Relaxed point defects in Ba2Si5N8 (Pmn21)

Each is one defect in a periodic cell, named by the atoms that it adds and removes. Nearby atoms may have rearranged, and its site needn't be the most stable one. Unless it was free, the lattice is the bulk crystal's, which may come from another functional.

One N vacancy (Ba16N63Si40, charge -3), loosely relaxed in r2SCAN:
119
Lattice="0 6.9675 -9.3863 0 6.9675 9.3863 11.567 6.9675 0" pbc="T T T"
N 5.8 11.013 -8.46
Si 7.222 11.599 -7.605
N 10.038 13.28 -7.545
N 2.91 8.349 -6.215
Ba 0.017 8.107 -6.014
N 4.375 10.806 -5.981
N 10.134 10.825 -5.998
N 7.216 10.878 -5.969
Ba 5.763 7.977 -5.904
Si 2.877 9.9 -5.564
Si 8.661 9.927 -5.524
Si 0.004 4.207 -4.979
Si 5.78 11.157 -4.95
Ba 2.887 6.11 -4.701
Ba 8.689 13.133 -4.689
N 11.549 12.778 -4.538
N 5.782 12.714 -4.374
N 2.926 9.903 -3.76
N 0.019 2.986 -3.732
N 5.801 9.933 -3.699
N 8.696 9.926 -3.734
N 11.565 16.937 -3.681
Si 0.032 6.644 -3.036
N 1.406 7.664 -2.961
Si 5.79 6.594 -2.895
Si 1.461 9.337 -2.94
Si 4.345 9.308 -2.906
Si 7.254 9.318 -2.895
Si 10.161 9.37 -2.858
Si 5.788 13.562 -2.895
N 10.209 14.617 -2.882
Si 10.122 16.295 -2.919
N 4.422 7.627 -2.822
N 7.163 7.635 -2.829
N 7.163 14.585 -2.801
N 0.102 5.559 -1.772
N 5.82 5.575 -1.506
N 0.004 12.537 -1.524
N 5.776 12.535 -1.511
N 1.552 3.065 -1.358
N 1.466 10.065 -1.3
N 4.327 10.06 -1.281
N 7.258 10.08 -1.28
Ba 2.885 12.91 -1.278
N 7.259 17.031 -1.286
N 10.099 17.033 -1.285
Ba 2.837 5.873 -1.233
N 10.136 10.111 -1.227
Ba 8.78 12.826 -1.241
Si 0 10.998 -0.868
Si 5.792 11.005 -0.85
Si 0.077 4.259 -0.684
Si 2.91 2.758 -0.28
Si 2.881 9.724 -0.265
Si 8.679 16.707 -0.251
Si 8.702 9.783 -0.217
Ba 0.029 0.92 -0.05
Ba 5.754 7.794 0.006
Ba 11.517 14.614 -0.031
Ba 5.805 14.752 0.004
N 2.882 8.16 0.288
N 8.664 8.204 0.321
N 2.958 15.11 0.281
N 8.673 15.149 0.338
N 5.79 11.016 0.926
N 11.564 17.99 0.918
N 2.938 3.941 0.97
N 2.893 10.961 0.971
N 8.672 10.994 1.02
N 8.673 17.946 0.982
Si 1.149 4.443 1.547
N 1.457 6.209 1.75
Si 2.825 7.244 1.742
Si 10.277 11.712 1.732
Si 4.309 4.58 1.77
Si 8.668 7.348 1.794
Si 1.443 11.597 1.763
Si 4.347 11.569 1.777
Si 7.246 11.6 1.796
N 1.52 13.274 1.828
Si 2.904 14.295 1.778
Si 8.624 14.333 1.848
Si 10.123 18.569 1.774
N 4.242 6.271 1.873
N 7.292 6.314 1.852
N 4.261 13.242 1.902
N 7.254 13.288 1.883
N 9.976 13.365 2.112
N 2.83 8.319 3.121
N 8.64 8.36 3.19
N 8.554 15.377 3.215
N 1.433 10.825 3.377
N 4.363 10.78 3.38
N 7.2 10.832 3.412
Ba 11.554 14.958 3.445
N 1.444 3.847 3.459
Ba 5.746 7.964 3.45
N 10.097 10.838 3.473
Si 2.882 9.852 3.79
Si 8.677 9.908 3.839
Si 5.782 11.135 4.431
Si 11.565 11.16 4.408
Ba 2.846 6.072 4.63
Ba 8.717 13.077 4.673
N 5.753 12.691 5.02
N 11.549 12.727 5.005
N 2.918 9.854 5.563
N 8.66 9.879 5.636
N 5.797 9.902 5.664
Si 0.005 6.613 6.476
N 1.388 7.621 6.512
N 4.411 7.616 6.545
Si 1.476 9.314 6.458
Si 4.342 9.297 6.459
Si 7.239 9.296 6.484
N 10.218 14.642 6.603
N 4.364 10.057 8.069
Ba 8.697 12.944 8.158
Si 5.798 11.001 8.529

One N vacancy (Ba16N63Si40, charge +1), loosely relaxed in r2SCAN:
119
Lattice="0 6.9675 -9.3863 0 6.9675 9.3863 11.567 6.9675 0" pbc="T T T"
N 5.783 11.012 -8.471
Si 7.221 11.588 -7.608
N 10.049 13.277 -7.531
N 2.894 8.355 -6.213
N 4.359 10.831 -5.994
N 7.215 10.82 -5.99
N 10.147 10.817 -6.002
Ba 5.782 7.986 -5.933
Ba 11.563 14.936 -5.923
Si 2.896 9.891 -5.566
Si 8.68 9.881 -5.567
Si 11.566 11.137 -4.956
Si 5.788 11.153 -4.958
Ba 2.892 6.124 -4.683
Ba 8.675 13.094 -4.688
N -0.001 5.723 -4.362
N 5.789 12.713 -4.381
N 2.896 9.889 -3.784
N 8.687 9.853 -3.779
N -0.001 9.929 -3.722
N 5.787 9.926 -3.719
N 11.565 9.874 -3.728
Si -0.001 6.603 -2.896
Si 5.776 6.608 -2.904
Si 1.455 9.318 -2.933
Si 4.335 9.317 -2.921
Si 7.232 9.308 -2.919
Si 10.114 9.305 -2.9
Si 5.791 13.575 -2.904
Si 10.111 16.285 -2.933
N 1.371 7.641 -2.825
N 4.405 7.637 -2.828
N 7.157 7.629 -2.832
N 7.161 14.605 -2.828
N 10.194 14.608 -2.824
N 5.79 5.582 -1.517
N 5.777 12.549 -1.517
N 11.565 12.55 -1.506
N 1.459 3.102 -1.296
N 1.473 10.122 -1.326
N 4.318 10.083 -1.302
N 7.252 10.077 -1.303
N 10.106 10.069 -1.296
N 7.248 17.052 -1.301
N 10.092 17.089 -1.326
Ba 2.889 5.954 -1.242
Ba 2.958 12.916 -1.222
Ba 8.675 12.92 -1.239
Si 5.788 11.011 -0.869
Si 11.566 11.013 -0.863
Si 11.566 18.021 -0.903
Si 2.892 2.78 -0.265
Si 8.673 9.747 -0.265
Si 2.893 9.763 -0.267
Si 8.673 16.729 -0.268
Ba 0 7.832 -0.027
Ba 5.765 7.814 -0.006
Ba 11.564 7.785 -0.005
Ba 5.802 14.777 -0.007
N 2.87 8.203 0.303
N 8.678 8.186 0.307
N 2.886 15.153 0.306
N 8.695 15.169 0.304
N 0 4.025 0.919
N 5.783 11.012 0.916
N 0 11.061 0.893
N 2.892 4.003 0.975
N 2.893 10.982 0.977
N 8.674 10.971 0.975
N 8.672 17.949 0.975
Si 1.441 4.616 1.767
Si 4.342 4.623 1.77
N 1.509 6.297 1.845
N 4.259 6.304 1.847
Si 2.882 7.33 1.777
Si 8.67 7.335 1.788
Si 1.447 11.599 1.775
Si 4.345 11.589 1.778
Si 7.224 11.59 1.771
Si 10.126 11.583 1.767
N 7.307 13.272 1.849
N 10.058 13.264 1.845
Si 2.895 14.301 1.787
Si 8.685 14.297 1.778
Si 10.118 18.566 1.773
N 7.298 6.302 1.857
N 1.516 13.278 1.857
N 4.268 13.269 1.857
N 2.879 8.346 3.169
N 8.671 8.357 3.174
N 8.687 15.313 3.17
N 1.428 3.863 3.391
N 1.418 10.817 3.386
N 4.349 10.821 3.396
N 7.206 10.833 3.393
N 10.139 10.832 3.393
Ba 11.565 14.95 3.405
Ba 5.78 7.988 3.452
Si 2.885 9.88 3.82
Si 8.669 9.893 3.82
Si 0 4.162 4.413
Si 5.777 11.153 4.428
Ba 2.918 6.122 4.682
Ba 8.651 13.089 4.687
N 0.001 5.716 5.041
N 5.778 12.713 5.005
N 2.878 9.852 5.608
N 8.67 9.89 5.603
N 5.779 9.927 5.668
Si 0 6.653 6.426
Si 1.45 9.306 6.486
Si 4.333 9.308 6.467
Si 7.231 9.317 6.466
N 1.384 7.601 6.636
N 4.409 7.628 6.555
N 10.182 14.568 6.634
N 4.314 10.076 8.083
Ba 8.613 12.92 8.159
Si 5.776 11.011 8.517

One N vacancy (Ba16N63Si40, charge -1), relaxed in r2SCAN:
119
Lattice="0 6.9675 -9.3863 0 6.9675 9.3863 11.567 6.9675 0" pbc="T T T"
N 5.784 11.017 -8.467
Si 7.226 11.588 -7.608
N 10.06 13.221 -7.512
N 2.886 8.348 -6.233
Ba 0.001 8.023 -6.047
N 4.353 10.813 -5.993
N 7.192 10.83 -5.99
Ba 5.774 7.987 -5.935
N 10.111 10.847 -5.921
Si 2.884 9.879 -5.566
Si 8.652 9.905 -5.538
Si 5.774 11.15 -4.954
Si 0 4.236 -4.935
Ba 2.881 6.139 -4.685
Ba 8.684 13.105 -4.682
N -0.001 5.812 -4.4
N 5.769 12.711 -4.38
N 2.886 9.881 -3.777
N 8.634 9.952 -3.76
N 0 3.055 -3.681
N -0.001 9.948 -3.718
N 5.771 9.927 -3.709
Si -0.001 6.631 -2.899
Si 5.796 6.603 -2.905
Si 1.438 9.339 -2.892
Si 4.325 9.306 -2.914
Si 7.224 9.321 -2.907
Si 10.103 9.379 -2.948
Si 5.769 13.57 -2.904
Si 10.128 16.307 -2.892
N 4.414 7.625 -2.831
N 7.163 7.639 -2.83
N 1.374 7.655 -2.79
N 7.151 14.593 -2.828
N 10.191 14.623 -2.79
N 5.804 5.573 -1.52
N 5.76 12.541 -1.519
N 11.566 12.535 -1.533
N 1.47 3.106 -1.301
N 1.467 10.1 -1.278
N 4.317 10.073 -1.298
N 7.244 10.066 -1.281
N 10.096 10.073 -1.302
Ba 2.784 12.866 -1.321
N 7.249 17.04 -1.297
N 10.101 17.069 -1.278
Ba 2.882 5.944 -1.236
Ba 8.684 12.911 -1.237
Si -0.001 4.03 -0.868
Si 5.777 11.007 -0.862
Si 0.001 11.109 -0.673
Si 2.875 2.76 -0.263
Si 2.892 9.746 -0.261
Si 8.691 9.728 -0.263
Si 8.674 16.716 -0.261
Ba 0.001 0.572 -0.181
Ba 0 7.832 -0.004
Ba 5.812 7.791 -0.001
Ba 5.753 14.761 0.002
N 2.909 8.183 0.307
N 8.711 8.152 0.285
N 2.855 15.118 0.285
N 8.658 15.152 0.307
N -0.001 4.061 0.915
N 5.782 11.016 0.92
N 2.891 3.991 0.978
N 2.894 10.955 0.998
N 8.675 10.96 0.978
N 8.671 17.924 0.998
N 0 10.755 1.129
Si 1.441 4.623 1.771
Si 4.339 4.612 1.775
Si 2.899 7.336 1.788
Si 8.698 7.301 1.773
Si 1.437 11.533 1.823
Si 4.34 11.587 1.779
Si 7.226 11.58 1.775
Si 10.125 11.591 1.771
Si 2.868 14.269 1.773
Si 8.666 14.304 1.787
Si 10.129 18.5 1.823
N 1.527 6.305 1.857
N 4.27 6.294 1.868
N 7.306 6.299 1.874
N 1.505 13.222 1.875
N 4.261 13.266 1.873
N 7.296 13.262 1.868
N 10.038 13.273 1.857
N 8.681 8.349 3.152
N 2.911 8.375 3.17
N 8.654 15.344 3.17
N 1.428 3.848 3.384
Ba 0 8.067 3.438
N 4.373 10.83 3.397
N 7.212 10.813 3.392
N 10.138 10.817 3.385
Ba 5.789 7.986 3.453
N 1.455 10.848 3.465
Si 2.912 9.904 3.849
Si 8.682 9.88 3.82
Si 0 4.191 4.409
Si 5.792 11.15 4.432
Ba 2.886 6.132 4.656
Ba 8.678 13.095 4.659
N 0.002 5.775 4.897
N 5.797 12.71 5.005
N 2.93 9.948 5.626
N 8.679 9.88 5.61
N 5.794 9.927 5.677
N 1.4 7.71 6.369
Si 1.462 9.377 6.441
Si 11.563 13.638 6.376
N 10.163 14.682 6.354
Si 4.341 9.32 6.479
Si 7.241 9.306 6.473
N 4.402 7.638 6.557
N 4.322 10.065 8.105
Ba 8.784 12.866 8.059
Si 5.788 11.007 8.524

One N vacancy (Ba16N63Si40, charge -2, atomic moments summing to 0.3 μB), loosely relaxed in r2SCAN:
119
Lattice="0 6.9675 -9.3863 0 6.9675 9.3863 11.567 6.9675 0" pbc="T T T"
N 5.779 11.015 -8.464
Si 7.209 11.604 -7.608
N 10.039 13.281 -7.526
N 2.908 8.348 -6.226
Ba 0.016 8.077 -5.974
N 4.353 10.81 -5.993
N 10.136 10.827 -5.998
N 7.209 10.863 -5.979
Ba 5.753 7.992 -5.914
Si 2.856 9.898 -5.583
Si 8.664 9.922 -5.533
Si 0.008 4.192 -4.979
Si 5.772 11.152 -4.96
Ba 2.884 6.114 -4.704
Ba 8.689 13.11 -4.68
N 0.002 5.774 -4.468
N 5.779 12.711 -4.384
N 2.908 9.891 -3.771
N 0.022 2.967 -3.736
N 5.802 9.936 -3.702
N 8.699 9.918 -3.742
N 11.562 16.911 -3.671
Si 0.015 6.625 -2.983
Si 5.788 6.601 -2.898
N 1.394 7.641 -2.897
Si 1.459 9.319 -2.926
Si 4.344 9.312 -2.917
Si 7.258 9.327 -2.893
Si 10.159 9.356 -2.872
Si 5.782 13.559 -2.903
Si 10.114 16.284 -2.905
N 4.417 7.63 -2.839
N 7.16 7.643 -2.814
N 7.158 14.583 -2.8
N 10.197 14.605 -2.842
N 0.027 5.575 -1.657
N 5.804 5.58 -1.509
N 0.005 12.531 -1.537
N 5.787 12.536 -1.517
N 1.56 3.064 -1.395
N 1.47 10.064 -1.294
N 4.338 10.067 -1.291
N 7.29 10.097 -1.277
Ba 2.892 12.894 -1.289
N 7.251 17.041 -1.289
N 10.096 17.04 -1.283
Ba 2.876 5.909 -1.219
N 10.177 10.112 -1.239
Ba 8.736 12.882 -1.217
Si 0.002 11.002 -0.871
Si 5.809 11.007 -0.856
Si 0.196 4.123 -0.809
Si 2.917 2.76 -0.281
Si 2.897 9.736 -0.267
Si 8.67 16.726 -0.252
Si 8.745 9.797 -0.215
Ba 0.022 0.869 -0.039
Ba 5.776 7.814 0.009
Ba 11.551 14.718 -0.017
Ba 5.788 14.768 0.001
N 2.898 8.172 0.285
N 8.682 8.223 0.333
N 2.953 15.11 0.266
N 8.659 15.17 0.332
N 2.886 3.958 0.946
N 5.814 11.017 0.923
N 11.564 17.993 0.914
N 2.904 10.967 0.97
N 8.75 11.016 1.031
N 8.667 17.957 0.982
Si 1.047 4.477 1.527
N 1.449 6.226 1.729
Si 2.822 7.252 1.735
Si 4.277 4.583 1.755
N 7.29 6.32 1.849
Si 8.67 7.351 1.799
Si 1.448 11.596 1.761
Si 4.36 11.579 1.771
Si 7.271 11.599 1.791
N 1.524 13.272 1.837
Si 2.904 14.294 1.768
Si 8.628 14.343 1.828
Si 10.121 18.571 1.776
N 4.233 6.274 1.861
Si 10.265 11.684 1.923
N 4.273 13.252 1.883
N 7.273 13.285 1.878
N 9.998 13.368 1.988
N 2.835 8.321 3.116
N 8.644 8.359 3.2
N 8.586 15.362 3.214
N 1.399 3.829 3.427
Ba -0.001 7.988 3.435
Ba 5.741 7.965 3.444
N 1.434 10.823 3.372
N 4.367 10.79 3.375
N 7.207 10.833 3.407
N 10.072 10.849 3.526
Si 2.888 9.856 3.778
Si 8.655 9.895 3.867
Si 0.001 4.178 4.442
Si 5.784 11.137 4.427
Ba 2.847 6.06 4.623
Ba 8.686 13.099 4.708
N 5.772 12.695 5.017
N 11.541 12.721 5
N 2.92 9.85 5.551
N 8.656 9.868 5.649
N 5.796 9.904 5.659
Si 1.484 9.288 6.42
Si 4.343 9.295 6.45
Si 0.001 6.606 6.471
N 1.39 7.607 6.497
N 4.407 7.615 6.534
Si 7.23 9.295 6.489
N 10.212 14.633 6.592
N 4.356 10.057 8.06
Ba 8.693 12.948 8.174
Si 5.787 11.005 8.525

One Ba vacancy (Ba15N64Si40, charge -2), loosely relaxed in r2SCAN:
119
Lattice="0 6.9675 -9.3863 0 6.9675 9.3863 11.567 6.9675 0" pbc="T T T"
N 5.783 11.01 -8.472
Si 7.224 11.583 -7.612
N 9.989 13.24 -7.523
Ba 0.002 8.141 -6.559
N 2.893 8.343 -6.204
N 4.359 10.814 -5.996
N 7.211 10.82 -5.993
N 10.148 10.815 -5.993
Ba 5.792 7.971 -5.922
Si 2.892 9.876 -5.559
Si 8.678 9.891 -5.552
Si 0.003 4.207 -4.958
Si 5.785 11.15 -4.961
Ba 2.843 6.15 -4.703
Ba 8.735 13.114 -4.704
N 0.004 5.796 -4.434
N 5.765 12.706 -4.378
N 0.003 9.851 -3.757
N 2.891 9.858 -3.778
N 8.676 9.91 -3.772
N 0.003 3.011 -3.688
N 5.782 9.924 -3.721
Si 0.003 6.59 -2.912
Si 5.812 6.599 -2.899
Si 1.447 9.279 -2.922
Si 4.337 9.299 -2.921
Si 7.239 9.327 -2.915
Si 10.122 9.318 -2.912
Si 5.761 13.566 -2.899
Si 10.126 16.247 -2.922
N 1.382 7.607 -2.752
N 4.425 7.619 -2.842
N 7.175 7.645 -2.83
N 7.148 14.586 -2.841
N 10.19 14.575 -2.752
N 0.003 5.514 -1.544
N 5.815 5.58 -1.515
N 5.757 12.548 -1.514
N 0.002 12.557 -1.538
N 1.492 3.08 -1.293
Ba 2.902 5.924 -1.252
N 10.083 10.047 -1.291
N 1.463 10.077 -1.311
N 4.318 10.058 -1.306
N 7.247 10.098 -1.307
Ba 8.673 12.891 -1.25
N 7.255 17.026 -1.305
N 10.11 17.045 -1.311
Ba 2.718 13.06 -1.147
Si 0.004 3.969 -0.857
Si 0.003 11.031 -0.883
Si 5.77 11.012 -0.873
Si 2.899 2.767 -0.257
Si 2.889 9.748 -0.278
Si 8.675 9.734 -0.257
Si 8.685 16.717 -0.278
Ba 0.003 7.798 -0.001
Ba 5.783 7.797 -0.012
Ba 5.793 14.767 -0.005
N 2.876 8.189 0.315
N 8.697 15.158 0.315
N 8.51 8.212 0.358
N 3.063 15.18 0.358
N 0.003 4.061 0.927
N 0.003 11.015 0.911
N 5.791 11.009 0.914
N 2.886 4.015 0.973
N 2.902 10.963 0.971
N 8.688 10.982 0.973
N 8.671 17.931 0.971
Si 1.441 4.628 1.775
Si 4.339 4.615 1.771
Si 2.887 7.333 1.795
Si 8.64 7.318 1.794
Si 1.45 11.583 1.77
Si 4.35 11.582 1.773
Si 7.234 11.582 1.771
Si 10.132 11.596 1.776
Si 2.934 14.286 1.794
Si 8.686 14.3 1.794
Si 10.123 18.55 1.77
N 1.515 6.305 1.882
N 4.257 6.295 1.859
N 7.263 6.291 1.891
N 1.585 13.24 1.864
N 4.31 13.257 1.89
N 7.316 13.262 1.861
N 10.058 13.274 1.882
N 8.679 8.343 3.183
N 2.907 8.354 3.184
N 8.668 15.322 3.184
N 1.435 3.851 3.389
N 1.426 10.817 3.394
N 4.363 10.82 3.394
N 7.214 10.813 3.389
N 10.138 10.819 3.389
Ba 0.007 7.98 3.513
Ba 5.777 7.97 3.466
Si 2.896 9.891 3.834
Si 8.68 9.875 3.827
Si 0.003 4.154 4.432
Si 5.789 11.15 4.426
Ba 2.885 6.108 4.722
Ba 8.687 13.075 4.723
N 0.003 5.7 5.026
N 5.809 12.706 5.008
N 2.898 9.911 5.614
N 8.682 9.858 5.608
N 5.792 9.924 5.665
N 1.383 7.643 6.415
N 10.191 14.611 6.414
Si 0.003 6.628 6.492
Si 1.452 9.318 6.474
Si 4.334 9.327 6.47
Si 7.236 9.299 6.466
N 4.398 7.645 6.558
N 4.326 10.097 8.079
Ba 8.849 13.063 8.243
Si 5.803 11.012 8.513

One Ba vacancy (Ba15N64Si40, charge -1, atomic moments summing to 0.7 μB), loosely relaxed in r2SCAN:
119
Lattice="0 6.9675 -9.3863 0 6.9675 9.3863 11.567 6.9675 0" pbc="T T T"
N 5.787 11.011 -8.473
Si 7.227 11.557 -7.609
N 9.982 13.226 -7.524
Ba 0.004 8.16 -6.492
N 2.882 8.346 -6.203
N 4.362 10.808 -5.996
N 7.211 10.815 -5.988
N 10.146 10.819 -5.991
Ba 5.793 7.976 -5.917
Si 2.891 9.882 -5.557
Si 8.678 9.889 -5.547
Si 0.003 4.215 -4.955
Si 5.784 11.153 -4.957
Ba 2.848 6.151 -4.682
Ba 8.727 13.12 -4.682
N 0.004 5.805 -4.44
N 5.768 12.71 -4.381
N 0.003 9.855 -3.76
N 2.891 9.858 -3.78
N 8.677 9.914 -3.771
N 0.003 3.015 -3.692
N 5.784 9.926 -3.72
Si 0.003 6.591 -2.913
Si 5.811 6.602 -2.902
Si 1.447 9.28 -2.926
Si 4.337 9.303 -2.922
Si 7.241 9.329 -2.915
Si 10.124 9.32 -2.912
Si 5.762 13.569 -2.902
Si 10.126 16.247 -2.926
N 1.383 7.608 -2.756
N 4.426 7.624 -2.841
N 7.173 7.648 -2.83
N 7.147 14.591 -2.839
N 10.191 14.576 -2.756
N 0.003 5.513 -1.547
N 5.816 5.585 -1.516
N 0.002 12.559 -1.535
N 5.756 12.552 -1.515
N 1.491 3.084 -1.293
N 1.462 10.076 -1.314
N 4.32 10.06 -1.304
N 7.246 10.098 -1.304
N 10.083 10.05 -1.292
N 7.253 17.028 -1.304
N 10.111 17.043 -1.314
Ba 2.895 5.924 -1.247
Ba 8.679 12.892 -1.248
Ba 2.725 13.056 -1.172
Si 0.003 3.971 -0.856
Si 0.003 11.03 -0.892
Si 5.77 11.017 -0.876
Si 2.897 2.773 -0.263
Si 2.887 9.744 -0.285
Si 8.676 9.741 -0.263
Si 8.686 16.712 -0.285
Ba 0.003 7.793 -0.01
Ba 5.772 7.808 -0.028
Ba 5.8 14.777 -0.027
N 2.884 8.188 0.313
N 8.516 8.211 0.347
N 3.057 15.178 0.347
N 8.688 15.156 0.313
N 0.003 4.063 0.929
N 0.003 11.01 0.905
N 5.786 11.012 0.913
N 2.889 4.011 0.975
N 2.9 10.956 0.969
N 8.684 10.979 0.975
N 8.673 17.923 0.969
Si 1.443 4.621 1.776
Si 4.343 4.608 1.774
Si 2.896 7.337 1.794
Si 8.649 7.344 1.787
Si 1.447 11.554 1.767
Si 4.346 11.557 1.778
Si 7.231 11.575 1.773
Si 10.13 11.589 1.776
Si 2.924 14.312 1.787
Si 8.678 14.305 1.794
Si 10.126 18.521 1.767
N 1.529 6.3 1.885
N 4.268 6.292 1.864
N 7.305 6.27 1.908
N 1.592 13.226 1.863
N 4.268 13.238 1.907
N 7.306 13.259 1.865
N 10.045 13.268 1.885
N 8.692 8.346 3.183
N 2.911 8.356 3.183
N 8.664 15.323 3.183
N 1.433 3.851 3.391
N 1.427 10.818 3.395
N 4.363 10.815 3.398
N 7.211 10.808 3.39
N 10.141 10.818 3.391
Ba 0.004 7.973 3.513
Ba 5.781 7.976 3.47
Si 2.896 9.889 3.839
Si 8.683 9.882 3.829
Si 0.003 4.164 4.436
Si 5.79 11.153 4.43
Ba 2.885 6.107 4.719
Ba 8.689 13.074 4.719
N 0.004 5.709 5.028
N 5.805 12.71 5.005
N 2.896 9.913 5.615
N 8.682 9.858 5.607
N 5.79 9.926 5.667
N 1.383 7.647 6.414
N 10.191 14.614 6.414
Si 0.003 6.633 6.496
Si 1.45 9.321 6.474
Si 4.332 9.329 6.471
Si 7.236 9.303 6.465
N 4.4 7.648 6.556
N 4.328 10.098 8.082
Ba 8.846 13.055 8.214
Si 5.803 11.017 8.511

One Si vacancy (Ba16N64Si39, charge -4), loosely relaxed in r2SCAN:
119
Lattice="0 6.9675 -9.3863 0 6.9675 9.3863 11.567 6.9675 0" pbc="T T T"
N 5.806 10.989 -8.489
Si 7.238 11.567 -7.624
N 10.026 13.285 -7.511
N 3.041 8.288 -6.167
N 4.463 10.791 -6.023
N 7.256 10.806 -6.008
N 10.15 10.829 -5.991
Ba 5.852 7.898 -5.889
Ba 0.001 8.56 -5.903
Si 2.977 9.873 -5.605
Si 8.7 9.867 -5.564
Si 0.001 4.191 -4.95
Si 5.832 11.121 -4.974
Ba 2.818 6.139 -4.681
Ba 8.751 13.106 -4.681
N 0.001 5.75 -4.373
N 5.892 12.663 -4.369
N 2.919 9.857 -3.79
N 8.685 9.869 -3.779
N 0.001 2.943 -3.715
N 5.796 9.889 -3.733
N 0.001 9.925 -3.582
Si 0.001 6.635 -2.911
Si 5.785 6.569 -2.914
N 7.174 7.579 -2.894
Si 1.412 9.337 -2.926
Si 4.33 9.295 -2.928
Si 7.24 9.261 -2.943
Si 10.116 9.348 -2.865
Si 5.784 13.536 -2.914
Si 10.156 16.305 -2.927
N 1.402 7.625 -2.794
N 4.432 7.621 -2.789
N 7.136 14.588 -2.788
N 10.166 14.592 -2.794
N 0 5.607 -1.516
N 5.793 5.562 -1.514
N 5.774 12.529 -1.514
N 0 12.569 -1.528
N 1.486 3.201 -1.289
N 7.227 10.03 -1.332
N 1.489 10.087 -1.274
N 4.317 10.067 -1.308
N 10.082 10.168 -1.289
N 7.251 17.035 -1.309
N 10.079 17.054 -1.274
Ba 2.887 5.954 -1.232
Ba 2.876 12.94 -1.218
Ba 8.681 12.921 -1.232
Si 0.001 11.026 -0.911
Si 5.775 10.988 -0.882
Si 0.001 4.089 -0.835
Si 2.913 2.8 -0.279
Si 2.893 9.753 -0.264
Si 8.655 9.768 -0.279
Si 8.675 16.721 -0.264
Ba 0.001 7.838 -0.034
Ba 5.775 7.805 0.003
Ba 5.794 14.772 0.003
Ba 0.001 0.871 0.06
N 2.934 8.2 0.328
N 8.658 8.224 0.345
N 2.91 15.192 0.346
N 8.634 15.168 0.328
N 0.001 4.039 0.924
N 2.962 4.064 0.876
N 0.001 11.048 0.91
N 5.762 10.989 0.897
N 8.607 11.031 0.876
N 2.879 10.97 0.982
N 8.69 17.938 0.981
Si 1.484 4.584 1.783
Si 4.367 4.608 1.761
N 1.529 6.287 1.774
N 7.275 6.278 1.803
Si 2.897 7.305 1.791
Si 8.641 7.327 1.804
Si 1.437 11.611 1.776
Si 4.331 11.567 1.763
Si 7.202 11.575 1.761
Si 10.085 11.551 1.783
N 4.293 13.245 1.803
N 10.039 13.254 1.773
Si 2.928 14.294 1.805
Si 8.671 14.272 1.791
Si 10.132 18.579 1.775
N 4.284 6.291 1.856
N 1.543 13.285 1.876
N 7.285 13.257 1.856
N 1.664 3.782 3.238
N 2.876 8.322 3.188
N 8.528 8.288 3.219
N 9.904 10.749 3.238
N 8.693 15.29 3.188
Ba 0.001 8.043 3.265
N 1.419 10.829 3.395
N 4.312 10.806 3.379
N 7.106 10.79 3.363
Ba 5.717 7.898 3.497
Si 2.868 9.866 3.822
Si 8.592 9.873 3.781
Si 5.737 11.121 4.413
Ba 2.559 5.934 4.703
Ba 9.009 12.902 4.702
N 0 6.244 4.943
N 5.677 12.663 5.017
N 2.883 9.869 5.607
N 8.649 9.856 5.596
N 5.772 9.888 5.654
Si 4.328 9.261 6.443
Si 0.001 6.75 6.516
N 4.394 7.578 6.492
Si 1.452 9.347 6.521
Si 7.238 9.295 6.458
N 1.401 7.718 6.849
N 10.167 14.686 6.849
N 4.341 10.03 8.055
Ba 8.692 12.94 8.167
Si 5.793 10.988 8.503
